Relaxed structures from a DFT study of HfCl4 adsorbed on hydroxylated bixbyite Y2O3(111), with 3.1 bridging OH per nm²

They can include metastable forms and reference structures, such as a clean host or a free molecule. Learned potentials proposed many of the starting structures, and made any amorphous part.

A slab (Cl4H12HfO78Y48), relaxed in r2SCAN+rVV10 with the first 49 atoms held:
143
Lattice="14.9658 0 0 -7.4829 12.9608 0 0 0 32" pbc="T T F"
H -1.825 3.313 5.002
H 5.525 9.718 5.001
H -3.696 12.884 5
H 0.259 6.599 5.153
H -1.896 9.438 5.152
H 1.629 9.884 5.155
O -1.912 3.443 5.949
O 5.454 9.578 5.948
O -3.539 12.895 5.947
O 0.044 6.606 6.089
O -1.782 9.615 6.089
O 1.737 9.692 6.09
O 3.625 6.319 6.573
O -3.821 6.657 6.573
O 0.195 12.936 6.573
O 10.947 0.073 6.771
O 9.253 3.142 6.771
O 2.075 3.438 6.77
O 5.58 3.372 6.772
O 7.615 6.438 6.772
O 9.425 9.44 6.77
Y -1.958 5.545 7.085
Y 3.656 8.487 7.086
Y -1.699 11.879 7.085
Y 3.739 2.058 7.239
Y 7.326 2.067 7.162
Y 11.31 2.204 7.24
Y 9.509 5.306 7.162
Y 5.612 5.577 7.162
Y 7.397 8.688 7.24
Y 1.765 5.472 7.426
Y -0.001 8.637 7.362
Y -3.624 8.691 7.426
Y 1.857 11.748 7.427
Y 0.221 2.395 7.503
Y -5.519 11.567 7.505
Y 5.295 11.95 7.504
O 1.839 0.818 7.775
O 13.335 1.179 7.775
O 7.274 10.954 7.776
O 5.481 0.798 8.087
O 11.531 4.343 8.086
O -0.264 4.528 8.118
O 5.435 7.81 8.087
O 3.69 10.464 8.118
O -3.429 10.92 8.118
O -1.657 7.545 8.301
O 1.773 7.75 8.301
O -0.12 10.617 8.302
O 7.571 2.307 9.311
O 5.702 5.244 9.306
O 9.172 5.386 9.304
O 11.024 1.92 9.479
O 3.639 2.444 9.481
O 7.78 8.582 9.473
O 2.044 5.163 9.641
O -4.037 8.604 9.64
O 1.971 12.157 9.648
O 0.235 2.141 9.732
O -5.723 11.676 9.736
O 5.499 12.078 9.731
Y 2.097 0.94 10.088
Y 13.096 1.337 10.111
Y 7.253 10.663 10.115
Y 5.614 1.359 10.191
Y 10.996 4.185 10.189
Y 5.838 7.424 10.188
Y 0.011 4.322 10.322
Y -3.725 10.765 10.332
Y 3.722 10.793 10.326
Y 7.485 4.324 10.358
Y 9.13 1.223 10.486
Y 3.966 4.459 10.489
Y 1.867 7.314 10.549
Y 9.344 7.291 10.478
Y -2.099 7.655 10.522
Y 0.197 10.947 10.551
O -0.214 6.473 10.916
O 1.937 9.548 10.94
O -1.747 9.864 10.918
O 4.032 0.013 11.006
O 12.937 3.462 11.003
O 5.493 9.46 11.001
O 7.169 0.091 11.248
O 11.311 6.178 11.174
O 3.936 6.72 11.183
O 5.783 3.248 11.381
O 9.277 3.383 11.395
O 7.391 6.331 11.385
O 13.194 0.855 12.348
O 1.649 1.069 12.345
O 7.641 10.983 12.343
O 0.291 4.105 12.523
O 3.789 11.144 12.507
O 9.543 0.817 12.599
O 3.43 4.317 12.588
O 9.478 7.848 12.56
O -3.966 10.683 12.573
O -1.829 7.762 12.817
O 1.627 7.488 12.863
O 0.114 10.73 12.857
Y -3.989 12.933 13.148
Y -1.75 3.148 13.214
Y -0.186 6.224 13.169
Y 2.158 9.705 13.2
Y -1.958 9.866 13.2
Y 5.628 9.854 13.208
Y 7.474 12.941 13.312
Y 3.643 6.458 13.425
Y -3.744 6.557 13.425
Y 0.231 12.943 13.442
Y 5.468 3.353 13.527
Y 7.642 6.585 13.539
Y 11.359 0.128 13.578
Y 1.96 3.102 13.575
Y 9.369 3.072 13.551
Y 9.204 9.712 13.593
O 3.847 1.95 13.946
O 7.356 2.184 13.879
O -2.06 5.182 13.852
O 9.385 5.263 13.906
O 5.707 5.524 13.901
O 3.998 8.598 13.854
O 11.358 2.305 14.072
O 7.293 8.682 14.079
O -2.083 12.133 14.352
O -0.035 2.036 14.549
O -5.705 11.998 14.537
O -3.903 8.627 14.607
O 2.128 11.832 14.587
O 5.749 11.89 14.563
O 1.856 5.216 14.684
H -0.221 2.039 15.492
H -3.667 8.778 15.529
H 5.842 11.681 15.496
H 1.875 11.767 15.514
H -5.487 12.068 15.475
H 1.755 5.355 15.63
Cl -0.863 9.68 15.892
Hf -2.009 11.94 16.231
Cl 0.147 12.861 16.762
Cl 4.376 0.947 16.989
Cl -3.881 10.652 17.082

A slab (Cl4H12HfO78Y48), relaxed in r2SCAN+rVV10 with the first 49 atoms held:
143
Lattice="14.9658 0 0 -7.4829 12.9608 0 0 0 32" pbc="T T F"
H -1.825 3.313 5.002
H 5.525 9.718 5.001
H -3.696 12.884 5
H 0.259 6.599 5.153
H -1.896 9.438 5.152
H 1.629 9.884 5.155
O -1.912 3.443 5.949
O 5.454 9.578 5.948
O -3.539 12.895 5.947
O 0.044 6.606 6.089
O -1.782 9.615 6.089
O 1.737 9.692 6.09
O 3.625 6.319 6.573
O -3.821 6.657 6.573
O 0.195 12.936 6.573
O 10.947 0.073 6.771
O 9.253 3.142 6.771
O 2.075 3.438 6.77
O 5.58 3.372 6.772
O 7.615 6.438 6.772
O 9.425 9.44 6.77
Y -1.958 5.545 7.085
Y 3.656 8.487 7.086
Y -1.699 11.879 7.085
Y 3.739 2.058 7.239
Y 7.326 2.067 7.162
Y 11.31 2.204 7.24
Y 9.509 5.306 7.162
Y 5.612 5.577 7.162
Y 7.397 8.688 7.24
Y 1.765 5.472 7.426
Y -0.001 8.637 7.362
Y -3.624 8.691 7.426
Y 1.857 11.748 7.427
Y 0.221 2.395 7.503
Y -5.519 11.567 7.505
Y 5.295 11.95 7.504
O 1.839 0.818 7.775
O 13.335 1.179 7.775
O 7.274 10.954 7.776
O 5.481 0.798 8.087
O 11.531 4.343 8.086
O -0.264 4.528 8.118
O 5.435 7.81 8.087
O 3.69 10.464 8.118
O -3.429 10.92 8.118
O -1.657 7.545 8.301
O 1.773 7.75 8.301
O -0.12 10.617 8.302
O 7.592 2.288 9.316
O 5.73 5.232 9.296
O 9.174 5.386 9.311
O 11.025 1.919 9.482
O 3.643 2.433 9.455
O 7.779 8.587 9.477
O 2.032 5.148 9.633
O 1.994 12.149 9.629
O 0.223 2.158 9.728
O -4.018 8.626 9.657
O -5.731 11.67 9.735
O 5.476 12.078 9.742
Y 2.089 0.944 10.093
Y 13.098 1.348 10.1
Y 7.249 10.664 10.11
Y 5.612 1.327 10.186
Y 10.996 4.194 10.193
Y 5.835 7.415 10.19
Y 0 4.34 10.345
Y 7.489 4.306 10.37
Y 3.977 4.428 10.442
Y -3.715 10.794 10.353
Y 3.71 10.797 10.354
Y 0.203 10.945 10.424
Y 9.145 1.208 10.515
Y 1.865 7.263 10.526
Y 9.347 7.299 10.486
Y -2.101 7.706 10.567
O -0.238 6.505 10.916
O 3.994 0.026 10.966
O 12.937 3.466 11.004
O 1.852 9.55 10.955
O 5.466 9.473 10.997
O -1.685 9.953 11.046
O 3.946 6.666 11.126
O 7.216 0.021 11.17
O 11.305 6.194 11.175
O 5.782 3.209 11.364
O 9.29 3.362 11.413
O 7.39 6.325 11.384
O 13.163 0.846 12.34
O 1.607 1.102 12.325
O 7.6 10.979 12.353
O 3.434 4.224 12.522
O -4.097 10.643 12.545
O 9.524 0.747 12.649
O 0.267 4.168 12.566
O 9.45 7.836 12.58
O 3.716 11.107 12.618
O 1.701 7.344 12.795
O -1.9 7.817 12.819
Y -1.739 3.196 13.212
Y -0.25 6.318 13.214
Y 2.277 9.432 13.205
Y 5.651 9.86 13.211
Y -3.937 12.915 13.165
Y -7.481 12.957 13.301
Y 7.459 0.107 13.424
Y 3.682 6.319 13.394
Y -3.764 6.582 13.426
Y -2.124 9.973 13.37
Y 11.406 0.195 13.549
Y 5.407 3.314 13.516
Y 7.626 6.566 13.541
O -1.966 12.211 13.524
Y 1.941 3.093 13.59
Y 9.366 3.074 13.574
Y 9.15 9.711 13.6
O 4.142 8.429 13.735
O -2.1 5.204 13.837
O 7.321 2.243 13.851
O 9.374 5.258 13.914
O 5.727 5.448 13.883
O 0.299 10.539 13.898
O 3.786 1.941 14.072
O 11.368 2.33 14.056
O 7.27 8.666 14.102
O -0.064 2.028 14.551
O 5.736 11.918 14.569
O -5.725 11.982 14.561
O 2.116 5.103 14.748
O -3.935 8.7 14.651
H -0.27 2.05 15.49
O 2.383 9.764 15.496
H 5.817 11.742 15.511
H -5.566 12.159 15.492
H 1.884 5.377 15.639
H -3.638 8.789 15.563
Cl -0.092 7.846 15.689
Cl 1.419 12.739 15.797
Hf 0.496 10.31 15.9
H 3.007 9.246 16.008
Cl -1.954 10.657 16.225
Cl 0.897 10.289 18.27

A slab (Cl4H12HfO78Y48), relaxed in r2SCAN+rVV10 with the first 49 atoms held:
143
Lattice="14.9658 0 0 -7.4829 12.9608 0 0 0 32" pbc="T T F"
H -1.825 3.313 5.002
H 5.525 9.718 5.001
H -3.696 12.884 5
H 0.259 6.599 5.153
H -1.896 9.438 5.152
H 1.629 9.884 5.155
O -1.912 3.443 5.949
O 5.454 9.578 5.948
O -3.539 12.895 5.947
O 0.044 6.606 6.089
O -1.782 9.615 6.089
O 1.737 9.692 6.09
O 3.625 6.319 6.573
O -3.821 6.657 6.573
O 0.195 12.936 6.573
O 10.947 0.073 6.771
O 9.253 3.142 6.771
O 2.075 3.438 6.77
O 5.58 3.372 6.772
O 7.615 6.438 6.772
O 9.425 9.44 6.77
Y -1.958 5.545 7.085
Y 3.656 8.487 7.086
Y -1.699 11.879 7.085
Y 3.739 2.058 7.239
Y 7.326 2.067 7.162
Y 11.31 2.204 7.24
Y 9.509 5.306 7.162
Y 5.612 5.577 7.162
Y 7.397 8.688 7.24
Y 1.765 5.472 7.426
Y -0.001 8.637 7.362
Y -3.624 8.691 7.426
Y 1.857 11.748 7.427
Y 0.221 2.395 7.503
Y -5.519 11.567 7.505
Y 5.295 11.95 7.504
O 1.839 0.818 7.775
O 13.335 1.179 7.775
O 7.274 10.954 7.776
O 5.481 0.798 8.087
O 11.531 4.343 8.086
O -0.264 4.528 8.118
O 5.435 7.81 8.087
O 3.69 10.464 8.118
O -3.429 10.92 8.118
O -1.657 7.545 8.301
O 1.773 7.75 8.301
O -0.12 10.617 8.302
O 7.571 2.315 9.304
O 5.684 5.238 9.314
O 9.18 5.413 9.306
O 11.021 1.934 9.473
O 3.648 2.445 9.479
O 7.778 8.58 9.484
O 2.052 5.15 9.649
O -4.04 8.605 9.641
O 1.984 12.149 9.642
O 0.231 2.146 9.736
O -5.741 11.694 9.735
O 5.504 12.082 9.732
Y 2.102 0.959 10.103
Y 13.084 1.35 10.101
Y 7.25 10.662 10.124
Y 5.63 1.341 10.178
Y 10.995 4.2 10.19
Y 5.835 7.423 10.196
Y 0.007 4.321 10.324
Y 7.494 4.328 10.333
Y -3.757 10.769 10.314
Y 3.729 10.804 10.324
Y 9.132 1.215 10.489
Y 3.964 4.43 10.517
Y 1.878 7.294 10.539
Y 9.348 7.306 10.508
Y -2.096 7.684 10.537
Y 0.212 10.932 10.543
O -0.213 6.481 10.904
O 1.964 9.52 10.911
O -1.774 9.914 10.922
O 4.026 0.012 10.974
O 12.937 3.487 10.996
O 5.481 9.461 11.005
O 7.187 0.064 11.181
O 11.315 6.202 11.193
O 3.941 6.668 11.216
O 5.803 3.237 11.388
O 9.27 3.398 11.382
O 7.398 6.328 11.384
O 13.166 0.876 12.31
O 1.713 1.159 12.382
O 7.637 10.993 12.361
O 0.296 4.121 12.54
O -4.095 10.685 12.544
O 3.754 11.139 12.523
O 9.524 0.832 12.584
O 9.49 7.867 12.615
O 3.461 4.183 12.656
O 1.646 7.463 12.847
O -1.807 7.803 12.821
O 0.179 10.642 12.865
Y -3.896 12.822 13.121
Y 14.939 0.028 13.244
Y -1.794 3.167 13.219
Y -0.203 6.253 13.153
Y 2.171 9.671 13.156
Y 5.619 9.868 13.226
Y -1.995 10.003 13.178
Y 3.64 6.447 13.442
Y -3.717 6.6 13.436
Y 0.088 12.904 13.421
Y 9.363 3.062 13.538
Y 5.534 3.41 13.514
Y 7.666 6.582 13.532
Y 11.315 0.141 13.581
Y 1.859 3.118 13.661
Y 9.162 9.714 13.676
O -1.969 12.188 13.791
O 7.348 2.212 13.924
O -2.057 5.21 13.861
O 9.414 5.271 13.903
O 5.726 5.519 13.904
O 4 8.567 13.864
O 7.251 8.652 14.017
O 11.341 2.316 14.072
O 3.919 1.942 14.267
O -0.157 2.046 14.487
O 5.745 11.906 14.495
O -3.74 8.771 14.61
O -5.695 12.189 14.613
O 1.846 5.25 14.7
O 2.016 11.971 14.683
H 3.994 1.678 15.194
H -0.221 1.972 15.446
H 5.935 11.855 15.443
H -3.736 8.867 15.568
H 1.963 11.838 15.633
H 1.758 5.341 15.653
Hf -5.655 12.286 16.498
Cl 8.955 9.86 16.648
Cl 2.072 1.81 16.703
Cl -3.385 12.053 17.154
Cl 7.074 12.613 17.356

A slab (Cl4H12HfO78Y48), relaxed in r2SCAN+rVV10 with the first 49 atoms held:
143
Lattice="14.9658 0 0 -7.4829 12.9608 0 0 0 32" pbc="T T F"
H -1.825 3.313 5.002
H 5.525 9.718 5.001
H -3.696 12.884 5
H 0.259 6.599 5.153
H -1.896 9.438 5.152
H 1.629 9.884 5.155
O -1.912 3.443 5.949
O 5.454 9.578 5.948
O -3.539 12.895 5.947
O 0.044 6.606 6.089
O -1.782 9.615 6.089
O 1.737 9.692 6.09
O 3.625 6.319 6.573
O -3.821 6.657 6.573
O 0.195 12.936 6.573
O 10.947 0.073 6.771
O 9.253 3.142 6.771
O 2.075 3.438 6.77
O 5.58 3.372 6.772
O 7.615 6.438 6.772
O 9.425 9.44 6.77
Y -1.958 5.545 7.085
Y 3.656 8.487 7.086
Y -1.699 11.879 7.085
Y 3.739 2.058 7.239
Y 7.326 2.067 7.162
Y 11.31 2.204 7.24
Y 9.509 5.306 7.162
Y 5.612 5.577 7.162
Y 7.397 8.688 7.24
Y 1.765 5.472 7.426
Y -0.001 8.637 7.362
Y -3.624 8.691 7.426
Y 1.857 11.748 7.427
Y 0.221 2.395 7.503
Y -5.519 11.567 7.505
Y 5.295 11.95 7.504
O 1.839 0.818 7.775
O 13.335 1.179 7.775
O 7.274 10.954 7.776
O 5.481 0.798 8.087
O 11.531 4.343 8.086
O -0.264 4.528 8.118
O 5.435 7.81 8.087
O 3.69 10.464 8.118
O -3.429 10.92 8.118
O -1.657 7.545 8.301
O 1.773 7.75 8.301
O -0.12 10.617 8.302
O 7.582 2.307 9.312
O 5.694 5.237 9.303
O 9.176 5.382 9.3
O 11.017 1.924 9.493
O 3.648 2.442 9.483
O 7.776 8.588 9.472
O 2.039 5.145 9.644
O -4.048 8.602 9.629
O 1.985 12.157 9.647
O 0.231 2.148 9.743
O -5.725 11.68 9.739
O 5.497 12.082 9.736
Y 2.095 0.951 10.087
Y 13.092 1.34 10.117
Y 7.249 10.67 10.115
Y 5.631 1.348 10.199
Y 10.981 4.175 10.195
Y 5.832 7.426 10.192
Y 0 4.345 10.347
Y 7.489 4.333 10.339
Y -3.716 10.748 10.321
Y 3.709 10.783 10.337
Y 9.118 1.21 10.504
Y 3.963 4.454 10.476
Y 1.863 7.304 10.536
Y 9.338 7.293 10.475
Y -2.12 7.649 10.519
Y 0.2 10.921 10.521
O -0.233 6.489 10.934
O 1.935 9.532 10.936
O -1.753 9.859 10.921
O 4.022 0.001 10.971
O 12.935 3.479 11.012
O 5.492 9.461 11.016
O 7.197 0.066 11.196
O 11.272 6.164 11.173
O 3.939 6.683 11.163
O 5.815 3.263 11.39
O 9.244 3.381 11.442
O 7.408 6.342 11.363
O 7.641 11.023 12.339
O 13.18 0.883 12.363
O 1.694 1.137 12.387
O 3.765 11.174 12.506
O 0.302 4.131 12.57
O 3.454 4.239 12.619
O 9.474 7.865 12.572
O -3.96 10.661 12.574
O 9.479 0.882 12.662
O 1.679 7.429 12.767
O -1.946 7.769 12.756
O 0.113 10.692 12.795
Y -3.985 12.832 13.089
Y -1.764 3.191 13.221
Y -0.217 6.354 13.246
Y -1.925 9.855 13.245
Y 5.6 9.885 13.214
Y 14.956 0.011 13.319
Y 2.093 9.633 13.251
Y 3.613 6.505 13.415
Y -3.762 6.561 13.414
Y 0.233 12.769 13.425
Y 5.417 3.583 13.495
Y 7.662 6.65 13.517
Y 11.333 0.131 13.577
Y 9.327 3.043 13.591
Y 1.901 3.138 13.617
Y 9.187 9.746 13.602
O 5.707 5.684 13.77
O 3.984 8.611 13.848
O -2.074 5.216 13.852
O 9.338 5.23 13.9
O 11.305 2.364 14.045
O 4.035 1.839 14.131
O 6.969 1.957 14.096
O 7.288 8.734 14.079
O -1.982 12.44 14.073
O -5.727 11.983 14.514
O -0.051 2.059 14.571
O 2.141 11.762 14.575
O 5.736 11.933 14.558
O 1.909 5.229 14.691
O -3.893 8.697 14.667
Cl -0.064 8.598 15.119
Hf 5.503 1.062 15.34
H -5.374 12.206 15.392
H -0.23 2.049 15.516
H 5.832 11.721 15.491
H 1.838 11.754 15.491
H 1.819 5.42 15.629
H -3.66 8.717 15.6
Cl 5.421 3.377 16.389
Cl 7.483 0.052 16.5
Cl 3.779 0.04 16.805
